Relaxed structures from a DFT study of these cases:
- perovskite SrTiO3 with 7 Sn for Ti in 8 formula units; one quasi-random cell, stress-free
- perovskite SrSnO3; stress-free

They can include metastable forms, forms that only their symmetry keeps from distorting, and reference structures, such as a clean host or a free molecule. Many lattices were held, and may come from another functional. Learned potentials proposed many of the starting structures, and made any amorphous part.

A crystal, started in the perovskite structure (Sn7Sr8TiO24), relaxed in PBEsol with the lattice free:
{"group": "P-1", "cell": {"a": 8.04, "b": 8.051, "c": 8.055, "alpha": 89.86, "beta": 89.89, "gamma": 89.92}, "sites": [["O", "2i", 0.0311, 0.0388, 0.2492], ["O", "2i", 0.0334, 0.7503, 0.0392], ["O", "2i", 0.0428, 0.5379, 0.7502], ["O", "2i", 0.0433, 0.2492, 0.5373], ["O", "2i", 0.2504, 0.4611, 0.0337], ["O", "2i", 0.2505, 0.9516, 0.5216], ["O", "2i", 0.2505, 0.5305, 0.4492], ["O", "2i", 0.2571, 0.0223, 0.9705], ["O", "2i", 0.4568, 0.2493, 0.5291], ["O", "2i", 0.4569, 0.5292, 0.7504], ["O", "2i", 0.472, 0.757, 0.0255], ["O", "2i", 0.4732, 0.0255, 0.2429], ["Sn", "1a", 0, 0, 0], ["Sn", "1b", 0, 0, 0.5], ["Sn", "1c", 0, 0.5, 0], ["Sn", "1e", 0.5, 0.5, 0], ["Sn", "1f", 0.5, 0, 0.5], ["Sn", "1g", 0, 0.5, 0.5], ["Sn", "1h", 0.5, 0.5, 0.5], ["Sr", "2i", 0.2524, 0.2632, 0.7668], ["Sr", "2i", 0.2532, 0.2577, 0.2661], ["Sr", "2i", 0.2533, 0.7649, 0.77], ["Sr", "2i", 0.2548, 0.7698, 0.2551], ["Ti", "1d", 0.5, 0, 0]]}

A crystal, started in the perovskite structure (Sn7Sr8TiO24), relaxed in r2SCAN+rVV10 with the lattice free:
{"group": "P-1", "cell": {"a": 8.032, "b": 8.041, "c": 8.045, "alpha": 90.08, "beta": 90.12, "gamma": 90.09}, "sites": [["O", "2i", 0.0271, 0.4642, 0.2506], ["O", "2i", 0.0284, 0.7496, 0.4636], ["O", "2i", 0.0393, 0.9648, 0.7497], ["O", "2i", 0.04, 0.2506, 0.9656], ["O", "2i", 0.2504, 0.0322, 0.4663], ["O", "2i", 0.2505, 0.5436, 0.9801], ["O", "2i", 0.2505, 0.9694, 0.0451], ["O", "2i", 0.2564, 0.4793, 0.5255], ["O", "2i", 0.4598, 0.2505, 0.9766], ["O", "2i", 0.4599, 0.9762, 0.7495], ["O", "2i", 0.4752, 0.7436, 0.4788], ["O", "2i", 0.4763, 0.4789, 0.2564], ["Sn", "1a", 0, 0, 0], ["Sn", "1b", 0, 0, 0.5], ["Sn", "1c", 0, 0.5, 0], ["Sn", "1d", 0.5, 0, 0], ["Sn", "1e", 0.5, 0.5, 0], ["Sn", "1f", 0.5, 0, 0.5], ["Sn", "1g", 0, 0.5, 0.5], ["Sr", "2i", 0.2526, 0.2407, 0.7359], ["Sr", "2i", 0.2528, 0.2443, 0.2379], ["Sr", "2i", 0.2534, 0.7379, 0.7347], ["Sr", "2i", 0.2541, 0.7342, 0.2471], ["Ti", "1h", 0.5, 0.5, 0.5]]}

A crystal, started in the perovskite structure (Sn7Sr8TiO24), relaxed in LDA with the lattice free:
{"group": "P-1", "cell": {"a": 7.963, "b": 7.975, "c": 7.98, "alpha": 89.86, "beta": 89.87, "gamma": 89.91}, "sites": [["O", "2i", 0.0318, 0.0388, 0.2492], ["O", "2i", 0.034, 0.7502, 0.0393], ["O", "2i", 0.0433, 0.538, 0.7501], ["O", "2i", 0.0437, 0.2492, 0.5375], ["O", "2i", 0.2504, 0.4606, 0.0339], ["O", "2i", 0.2505, 0.9512, 0.5221], ["O", "2i", 0.2505, 0.5306, 0.4486], ["O", "2i", 0.2571, 0.0227, 0.9701], ["O", "2i", 0.4565, 0.2493, 0.5297], ["O", "2i", 0.4566, 0.5297, 0.7503], ["O", "2i", 0.4716, 0.757, 0.0259], ["O", "2i", 0.4727, 0.026, 0.243], ["Sn", "1a", 0, 0, 0], ["Sn", "1b", 0, 0, 0.5], ["Sn", "1c", 0, 0.5, 0], ["Sn", "1e", 0.5, 0.5, 0], ["Sn", "1f", 0.5, 0, 0.5], ["Sn", "1g", 0, 0.5, 0.5], ["Sn", "1h", 0.5, 0.5, 0.5], ["Sr", "2i", 0.2523, 0.2637, 0.7672], ["Sr", "2i", 0.2533, 0.2579, 0.2666], ["Sr", "2i", 0.2533, 0.7653, 0.7707], ["Sr", "2i", 0.2549, 0.7704, 0.2554], ["Ti", "1d", 0.5, 0, 0]]}
